Relaxed structures: Im-3m Ta(110) on Pm-3m HoMg(110)

8 cells of Ta(110) on 3 of HoMg(110), with [001] along [1-11]; the film is strained by −1.1% and −1.1% in the plane and +1.2% along its normal. The learned potential PET-MAD placed the film on the substrate, for up to three pairs of terminations. DFT then relaxed up to 6 Å on each side of the interface, with the rest of the substrate held and the rest of the film rigid, and the same atoms of each slab alone.

The interface (Ho15Mg15Ta40), relaxed in r2SCAN+rVV10:
70
Lattice="3.7637 5.3226 0 -7.5273 5.3226 0 0 0 35.84" pbc="T T F"
Mg -1.883 2.651 6.533
Mg -5.647 7.974 6.533
Mg -1.883 7.974 6.533
Ho -3.764 5.312 6.689
Ho 0 5.312 6.689
Ho -3.764 10.634 6.689
Ho -0.005 2.66 9.216
Ho -3.769 7.982 9.216
Ho -0.005 7.982 9.216
Mg -5.646 5.323 9.301
Mg -1.882 5.323 9.301
Mg 1.882 5.323 9.301
Ho 0 0 11.944
Mg -1.882 2.661 11.944
Mg 1.882 2.661 11.944
Ho -3.764 5.323 11.944
Ho 0 5.323 11.944
Mg -1.882 7.984 11.944
Ho -3.764 2.669 14.597
Ho 0.03 2.699 14.591
Mg -5.694 5.315 14.552
Mg -1.881 5.329 14.641
Mg 1.926 5.34 14.552
Ho -3.797 7.957 14.591
Ho -3.906 5.122 17.248
Ho -0.002 0.015 17.26
Ho 0.141 5.557 17.25
Mg 1.878 2.679 17.38
Mg -1.562 2.814 17.384
Mg -2.203 7.867 17.383
Ta -0.023 3.98 19.916
Ta -3.766 6.713 19.912
Ta 0.936 1.327 19.982
Ta -2.826 4.022 19.995
Ta 2.801 4.043 19.983
Ta -5.645 4.074 19.951
Ta 1.856 6.618 19.952
Ta -0.961 6.667 19.995
Ta -2.821 8.001 22.25
Ta -0.012 0.023 22.285
Ta -3.777 2.685 22.274
Ta -0.968 2.691 22.25
Ta 1.87 2.684 22.261
Ta -4.707 5.349 22.27
Ta -1.894 5.346 22.285
Ta 0.918 5.342 22.271
Ta -1.894 1.353 24.602
Ta 0.929 1.353 24.602
Ta -5.657 4.015 24.602
Ta -2.834 4.015 24.602
Ta -0.012 4.015 24.602
Ta 2.811 4.015 24.602
Ta -3.775 6.676 24.602
Ta -0.953 6.676 24.602
Ta -0.012 0.022 26.988
Ta -3.775 2.683 26.988
Ta -0.953 2.683 26.988
Ta 1.87 2.683 26.988
Ta -4.716 5.345 26.988
Ta -1.893 5.345 26.988
Ta 0.929 5.345 26.988
Ta -2.834 8.006 26.988
Ta -1.893 1.351 29.222
Ta 0.93 1.351 29.222
Ta -5.657 4.013 29.222
Ta -2.834 4.013 29.222
Ta -0.011 4.013 29.222
Ta 2.811 4.013 29.222
Ta -3.775 6.674 29.222
Ta -0.952 6.674 29.222

The strained slab of Im-3m Ta(110) alone (Ta40), relaxed in r2SCAN+rVV10:
40
Lattice="3.7637 5.3226 0 -7.5273 5.3226 0 0 0 22.4" pbc="T T F"
Ta -1.895 1.355 6.601
Ta 0.928 1.355 6.601
Ta -5.659 4.016 6.601
Ta -2.836 4.016 6.601
Ta -0.013 4.016 6.601
Ta 2.81 4.016 6.601
Ta -3.776 6.678 6.601
Ta -0.954 6.677 6.601
Ta -0.012 0.024 8.86
Ta -3.776 2.685 8.86
Ta -0.953 2.685 8.86
Ta 1.869 2.685 8.86
Ta -4.717 5.347 8.86
Ta -1.894 5.347 8.86
Ta 0.928 5.347 8.86
Ta -2.835 8.008 8.86
Ta -1.894 1.355 11.201
Ta 0.928 1.355 11.201
Ta -5.658 4.016 11.201
Ta -2.835 4.016 11.201
Ta -0.013 4.016 11.201
Ta 2.81 4.016 11.201
Ta -3.776 6.677 11.201
Ta -0.953 6.677 11.201
Ta -0.012 0.023 13.586
Ta -3.776 2.684 13.586
Ta -0.953 2.684 13.586
Ta 1.869 2.684 13.586
Ta -4.717 5.346 13.586
Ta -1.894 5.346 13.586
Ta 0.929 5.346 13.586
Ta -2.835 8.007 13.586
Ta -1.894 1.352 15.821
Ta 0.929 1.352 15.821
Ta -5.657 4.014 15.821
Ta -2.835 4.014 15.821
Ta -0.012 4.014 15.821
Ta 2.811 4.014 15.821
Ta -3.776 6.675 15.821
Ta -0.953 6.675 15.821
